Relaxed structures from a DFT study of Zr(NEtMe)4 adsorbed on bare β-Ga2O3(010)

They can include metastable forms and reference structures, such as a clean host or a free molecule. Learned potentials proposed many of the starting structures, and made any amorphous part.

A slab (C12Ga72H32N4O108Zr), relaxed in r2SCAN+rVV10 with the first 60 atoms held:
229
Lattice="14.7104 0 0 -4.4115 14.0154 0 0 0 32" pbc="T T F"
O 10.529 1.025 5.001
O 0.819 1.221 5.014
O 5.479 1.308 5.036
O 12.677 3.371 5.035
O 2.627 3.458 5.014
O 7.628 3.654 5
O -0.749 5.696 5.001
O 4.252 5.893 5.014
O 8.912 5.98 5.036
O 1.399 8.043 5.035
O 6.06 8.13 5.014
O 11.061 8.326 5
O 2.684 10.368 5.001
O 7.685 10.564 5.014
O -2.365 10.651 5.036
O 4.832 12.714 5.035
O 9.493 12.801 5.014
O -0.217 12.998 5
Ga 7.073 2.058 5.366
Ga -0.6 2.213 5.404
Ga 4.045 2.466 5.404
Ga 11.083 2.62 5.366
Ga 10.506 6.73 5.366
Ga 2.833 6.885 5.404
Ga 7.478 7.138 5.404
Ga -0.194 7.292 5.366
Ga -0.771 11.402 5.366
Ga 6.266 11.557 5.404
Ga 10.911 11.809 5.404
Ga 3.239 11.964 5.366
Ga 9.795 0.164 6.471
Ga 1.655 0.593 6.488
Ga 1.79 4.086 6.488
Ga 8.361 4.515 6.47
Ga -1.482 4.836 6.471
Ga 5.088 5.264 6.488
Ga 5.223 8.758 6.488
Ga 11.794 9.187 6.47
Ga 1.95 9.508 6.471
Ga 8.521 9.936 6.488
Ga 8.656 13.43 6.488
Ga 0.517 13.858 6.47
O 8.092 1.125 6.574
O 10.064 3.553 6.574
O 11.525 5.797 6.574
O -1.213 8.225 6.574
O 0.247 10.469 6.574
O 2.22 12.897 6.574
O 3.432 1.175 6.684
O 13.146 1.251 6.723
O 5.011 3.428 6.723
O 0.014 3.504 6.684
O 6.865 5.846 6.684
O 1.868 5.923 6.723
O 8.444 8.1 6.723
O 3.447 8.176 6.684
O 10.298 10.518 6.684
O 5.301 10.595 6.723
O -2.834 12.771 6.723
O 6.88 12.847 6.684
O 11.106 8.219 8.043
O 2.65 10.465 8.043
O 5.634 1.124 8.117
O 10.471 1.106 8.121
O 0.872 1.206 8.083
O 2.537 3.462 8.086
O 7.682 3.558 8.055
O 12.51 3.554 8.132
O -0.777 5.78 8.053
O 9.077 5.787 8.122
O 4.329 5.879 8.083
O 1.256 8.236 8.108
O 5.965 8.181 8.131
O -2.204 10.444 8.097
O 7.775 10.556 8.123
O 9.416 12.813 8.08
O -0.179 12.908 8.054
Ga 7.398 1.752 8.186
Ga 4.176 2.475 8.238
Ga 10.744 2.922 8.213
Ga 10.834 6.418 8.196
Ga 2.709 6.88 8.242
Ga -0.495 7.589 8.179
Ga -0.457 11.1 8.187
Ga 6.124 11.536 8.242
Ga -3.661 11.801 8.231
Ga 2.921 12.269 8.191
O 4.681 12.905 8.17
Ga 13.955 2.204 8.25
Ga 7.595 7.165 8.252
Ga 8.337 4.578 9.532
Ga -1.44 4.803 9.538
Ga 11.79 9.193 9.522
Ga 1.98 9.48 9.524
Ga 0.468 13.898 9.54
Ga 1.675 0.576 9.582
O 3.419 1.228 9.649
Ga 1.745 4.095 9.592
Ga 5.143 5.269 9.591
O 6.884 5.918 9.625
O 10.343 10.556 9.642
Ga 8.617 13.431 9.582
Ga 9.8 0.146 9.653
O 8.17 1.16 9.725
O 13.266 1.225 9.747
O -0.017 3.448 9.673
O 4.829 3.463 9.728
O 11.622 5.747 9.698
O 2.033 5.899 9.735
O 3.434 8.121 9.668
O 8.307 8.124 9.73
O -1.29 8.191 9.688
Ga 5.187 8.771 9.693
Ga 8.583 9.931 9.661
O 0.35 10.482 9.688
O -2.947 12.777 9.706
O 6.848 12.811 9.72
O 2.126 12.925 9.691
O 9.949 3.5 9.754
O 5.427 10.597 9.752
O 5.582 1.183 11.05
O 7.444 3.694 11.03
O 11.004 8.203 11.004
O 2.775 10.47 11.01
O -0.631 5.736 11.088
O 9.095 5.872 11.112
O 1.208 8.181 11.081
O -2.138 10.484 11.066
O 9.382 12.765 11.136
O -0.33 12.929 11.085
O 0.979 1.2 11.21
Ga 7.308 1.87 11.227
O 12.478 3.439 11.169
O 2.425 3.464 11.221
O 4.456 5.909 11.212
O 7.807 10.518 11.242
O 4.656 12.9 11.235
O 10.555 1.004 11.325
Ga 4.127 2.536 11.319
Ga 10.885 6.397 11.298
Ga 2.745 6.877 11.316
Ga -0.553 7.588 11.303
O 5.944 8.187 11.31
Ga -0.385 11.083 11.304
Ga 6.176 11.554 11.252
Ga -3.643 11.785 11.273
Ga 2.869 12.278 11.273
Ga 13.973 2.13 11.357
Ga 10.698 2.862 11.362
Ga 7.693 7.29 11.369
Ga -2.823 9.191 12.329
Ga 1.873 9.474 12.326
Ga 2.035 0.266 12.387
Ga 1.393 4.419 12.403
Ga 8.46 4.579 12.366
Ga 13.098 4.767 12.39
Ga 5.488 4.986 12.416
Ga 8.411 13.59 12.435
Ga 0.639 13.923 12.369
Ga 9.372 0.194 12.62
O 3.287 8.322 12.632
O 10.504 10.382 12.6
Ga 8.737 9.887 12.744
O 3.605 1.044 12.772
O 13.279 1.202 12.821
O 8.008 1.35 12.766
O 4.922 3.381 12.764
O -0.172 3.617 12.782
O 9.865 3.59 12.796
O 7.073 5.747 12.8
O 11.701 5.783 12.795
O 1.998 5.993 12.789
O 8.4 8.142 12.823
O -1.39 8.232 12.774
Ga 5.039 8.863 12.765
O 0.474 10.477 12.782
O 5.249 10.726 12.769
O 7.024 12.543 12.838
O -2.955 12.696 12.769
O 2.07 12.938 12.765
H 9.919 12.138 13.895
H 4.592 6.403 14.181
N 5.208 13.506 14.431
H 11.467 0.519 14.513
H 10.137 8.418 14.541
N 8.358 10.759 14.524
Zr 6.186 11.369 14.482
H 9.696 2.314 14.568
H 6.964 7.469 14.609
N 5.446 8.899 14.648
C 9.204 11.974 14.71
H 3.307 12.657 14.818
H 7.739 0.387 14.892
H 8.601 12.876 14.88
H 3.721 10.087 15.034
C 10.574 0.403 15.137
C 5.145 6.446 15.135
H 3.404 8.364 15.066
C 3.907 13.511 15.139
C 6.06 7.67 15.188
H 5.732 5.534 15.256
C 4.152 9.118 15.325
H 10.903 9.846 15.292
C 10.112 9.101 15.394
C 10.044 1.793 15.462
H 7.981 8.956 15.529
C 8.735 9.736 15.552
H 9.824 11.868 15.603
H 10.857 2.382 15.89
H 4.372 6.451 15.904
H 6.467 13.931 16.069
H 9.234 1.754 16.191
H 6.343 7.844 16.236
H 4.075 13.469 16.215
H 10.326 8.505 16.284
H 4.298 9.119 16.405
H 8.683 10.217 16.529
N 5.851 11.465 16.568
H 3.754 11.285 16.812
H 7.848 12.074 16.794
C 4.663 11.362 17.402
C 6.959 11.915 17.409
H 6.724 12.899 17.848
H 4.562 12.255 18.038
H 4.695 10.497 18.076
H 7.381 9.933 18.205
C 7.307 10.964 18.557
H 8.261 11.248 19.006
H 6.552 10.997 19.342

A slab (C12Ga72H32N4O108Zr), relaxed in r2SCAN+rVV10 with the first 60 atoms held:
229
Lattice="14.7104 0 0 -4.4115 14.0154 0 0 0 32" pbc="T T F"
O 10.529 1.025 5.001
O 0.819 1.221 5.014
O 5.479 1.308 5.036
O 12.677 3.371 5.035
O 2.627 3.458 5.014
O 7.628 3.654 5
O -0.749 5.696 5.001
O 4.252 5.893 5.014
O 8.912 5.98 5.036
O 1.399 8.043 5.035
O 6.06 8.13 5.014
O 11.061 8.326 5
O 2.684 10.368 5.001
O 7.685 10.564 5.014
O -2.365 10.651 5.036
O 4.832 12.714 5.035
O 9.493 12.801 5.014
O -0.217 12.998 5
Ga 7.073 2.058 5.366
Ga -0.6 2.213 5.404
Ga 4.045 2.466 5.404
Ga 11.083 2.62 5.366
Ga 10.506 6.73 5.366
Ga 2.833 6.885 5.404
Ga 7.478 7.138 5.404
Ga -0.194 7.292 5.366
Ga -0.771 11.402 5.366
Ga 6.266 11.557 5.404
Ga 10.911 11.809 5.404
Ga 3.239 11.964 5.366
Ga 9.795 0.164 6.471
Ga 1.655 0.593 6.488
Ga 1.79 4.086 6.488
Ga 8.361 4.515 6.47
Ga -1.482 4.836 6.471
Ga 5.088 5.264 6.488
Ga 5.223 8.758 6.488
Ga 11.794 9.187 6.47
Ga 1.95 9.508 6.471
Ga 8.521 9.936 6.488
Ga 8.656 13.43 6.488
Ga 0.517 13.858 6.47
O 8.092 1.125 6.574
O 10.064 3.553 6.574
O 11.525 5.797 6.574
O -1.213 8.225 6.574
O 0.247 10.469 6.574
O 2.22 12.897 6.574
O 3.432 1.175 6.684
O 13.146 1.251 6.723
O 5.011 3.428 6.723
O 0.014 3.504 6.684
O 6.865 5.846 6.684
O 1.868 5.923 6.723
O 8.444 8.1 6.723
O 3.447 8.176 6.684
O 10.298 10.518 6.684
O 5.301 10.595 6.723
O -2.834 12.771 6.723
O 6.88 12.847 6.684
O 10.497 1.113 8.05
O 7.66 3.561 8.042
O -0.796 5.8 8.043
O 0.896 1.21 8.079
O 2.535 3.467 8.127
O 12.517 3.576 8.098
O 4.347 5.841 8.138
O 9.053 5.787 8.109
O 5.986 8.14 8.074
O 1.233 8.234 8.127
O 11.089 8.245 8.053
O -2.194 10.469 8.131
O 2.625 10.468 8.059
O 7.775 10.56 8.086
O 9.442 12.816 8.081
O -0.155 12.914 8.122
O 4.679 12.899 8.113
O 5.63 1.123 8.174
Ga 7.389 1.758 8.186
Ga 13.974 2.22 8.232
Ga 4.187 2.491 8.249
Ga 10.769 2.922 8.187
Ga 10.805 6.436 8.177
Ga 7.603 7.14 8.239
Ga -0.522 7.601 8.194
Ga -0.427 11.097 8.219
Ga 6.137 11.548 8.235
Ga -3.64 11.819 8.248
Ga 2.913 12.275 8.188
Ga 2.716 6.855 8.258
Ga 9.848 0.124 9.534
Ga 8.331 4.544 9.526
Ga -1.485 4.826 9.521
Ga 11.756 9.222 9.538
Ga 1.98 9.444 9.537
Ga 1.694 0.593 9.58
O 3.427 8.114 9.612
Ga 5.169 8.753 9.574
Ga 8.568 9.924 9.589
O 6.896 12.793 9.646
Ga 8.64 13.446 9.579
O 8.188 1.09 9.678
O 3.465 1.212 9.721
O 13.268 1.244 9.708
O -0.028 3.459 9.652
O 9.96 3.537 9.686
Ga 1.732 4.083 9.674
Ga 5.112 5.262 9.716
O 11.593 5.83 9.686
O 2.008 5.89 9.741
O 6.868 5.906 9.673
O 8.275 8.121 9.733
O -1.307 8.278 9.694
O 5.481 10.559 9.722
O 10.329 10.576 9.673
O -2.949 12.796 9.743
O 2.138 12.86 9.73
Ga 0.509 13.88 9.652
O 4.873 3.436 9.764
O 0.37 10.526 9.765
O 7.532 3.545 11
O -0.699 5.825 10.99
O 4.731 12.836 11.043
O 10.648 1.093 11.072
O 0.942 1.236 11.148
O 12.45 3.542 11.063
O 9.088 5.832 11.078
O 1.217 8.143 11.123
O 10.939 8.285 11.082
O 2.881 10.317 11.054
O 5.662 1.143 11.236
O 5.838 8.117 11.202
O -2.165 10.572 11.161
O 7.889 10.553 11.218
Ga 3.004 12.151 11.233
O 9.336 12.819 11.206
Ga 7.457 1.74 11.259
Ga 13.961 2.237 11.277
Ga 4.151 2.481 11.272
Ga 10.697 2.94 11.304
O 2.501 3.484 11.263
O 4.344 5.84 11.334
Ga 10.846 6.433 11.297
Ga 7.543 7.134 11.308
Ga -0.579 7.626 11.295
Ga 6.192 11.488 11.312
Ga -3.666 11.878 11.347
O -0.253 13.031 11.333
Ga 2.594 6.71 11.396
Ga -0.39 11.168 11.371
Ga 8.419 4.54 12.326
Ga 13.126 4.848 12.318
Ga 9.687 0.095 12.357
Ga 1.966 0.377 12.404
Ga 4.771 9.071 12.354
Ga -2.791 9.25 12.389
Ga 1.836 9.435 12.384
Ga 8.915 9.587 12.396
Ga 8.28 13.756 12.376
O -0.204 3.666 12.607
O 6.996 5.681 12.624
Ga 0.938 13.861 12.624
O 8.262 1.085 12.744
O 13.234 1.338 12.756
O 3.344 1.418 12.848
O 5.024 3.334 12.815
O 9.83 3.549 12.777
Ga 1.575 4.102 12.77
Ga 5.23 5.209 12.832
O 11.691 5.8 12.768
O 1.858 5.856 12.836
O 8.312 8.01 12.772
O -1.388 8.243 12.793
O 3.231 8.266 12.817
O 0.445 10.445 12.807
O 10.476 10.393 12.78
O 5.386 10.645 12.753
O 2.292 12.688 12.759
O -2.953 12.786 12.812
O 6.714 12.972 12.763
H 0.771 1.601 13.598
N 5.201 0.572 14.441
Zr 4.127 2.631 14.516
N 1.911 3.131 14.546
C 0.843 2.079 14.58
H -0.125 2.577 14.624
H 6.985 7.002 14.579
H 0.834 11.758 14.604
H -0.996 13.482 14.643
H 7.051 1.562 14.717
N 4.764 5.239 14.691
H 2.95 6.321 14.652
H 2.754 13.835 14.763
C 6.54 0.66 15.062
H 6.687 4.475 15.086
H 4.345 7.292 15.091
H 0.962 4.958 15.179
C 3.888 6.305 15.201
C -0.073 13.641 15.213
H 0.109 0.286 15.421
C 6.021 5.254 15.484
C 0.542 12.281 15.515
C 1.561 4.14 15.591
C 6.783 6.574 15.561
H 1.839 0.455 15.675
C 0.898 1.005 15.651
H 2.458 4.571 16.028
H 7.751 6.392 16.034
H -0.204 11.67 16.028
H 6.441 0.681 16.143
H 4.071 0.113 16.159
H 6.256 7.304 16.177
H 1.412 12.371 16.167
H 3.708 6.154 16.274
H 0.99 3.671 16.393
H 5.755 4.955 16.498
H 0.699 1.396 16.649
N 4.569 2.575 16.58
H 6.636 2.823 16.769
H 2.504 2.288 16.86
C 3.419 2.34 17.438
C 5.759 2.736 17.412
H 5.898 0.633 18.029
H 3.487 1.399 18
H 5.692 3.683 17.972
H 3.295 3.154 18.171
C 6 1.635 18.45
H 7.011 1.732 18.849
H 5.308 1.712 19.289

The free adsorbate (C12H32N4Zr), relaxed in r2SCAN+rVV10:
49
C12H32N4Zr
Zr -0.132 0.031 -0.135
C -1.642 3.658 -0.047
C -0.524 2.958 -0.817
N -0.847 1.609 -1.248
C -1.795 1.554 -2.34
H -2.54 3.767 -0.656
H -1.896 3.079 0.843
H -1.33 4.657 0.267
H 0.366 2.918 -0.175
H -0.236 3.567 -1.689
H -1.95 0.519 -2.653
H -2.78 1.968 -2.081
H -1.428 2.111 -3.215
C 3.085 -2.369 -0.742
C 2.465 -1.286 0.138
N 1.856 -0.189 -0.593
C 2.793 0.637 -1.315
H 3.927 -1.975 -1.313
H 2.35 -2.755 -1.451
H 3.453 -3.198 -0.136
H 1.692 -1.751 0.775
H 3.23 -0.905 0.836
H 3.277 0.107 -2.147
H 3.595 1.01 -0.657
H 2.276 1.5 -1.739
C 1.634 0.828 3.523
C 0.779 1.461 2.427
N -0.227 0.581 1.861
C -1.26 0.212 2.803
H 2.116 -0.078 3.15
H 1.036 0.56 4.395
H 2.41 1.521 3.854
H 0.302 2.374 2.824
H 1.446 1.79 1.619
H -2.045 -0.361 2.303
H -1.733 1.1 3.253
H -0.89 -0.412 3.628
C -1.287 -3.419 -2.243
C -0.944 -3.027 -0.808
N -1.258 -1.651 -0.482
C -2.676 -1.383 -0.343
H -2.356 -3.324 -2.44
H -1.007 -4.456 -2.438
H -0.753 -2.778 -2.947
H 0.128 -3.182 -0.646
H -1.465 -3.703 -0.111
H -3.136 -1.998 0.445
H -3.242 -1.546 -1.27
H -2.842 -0.331 -0.067
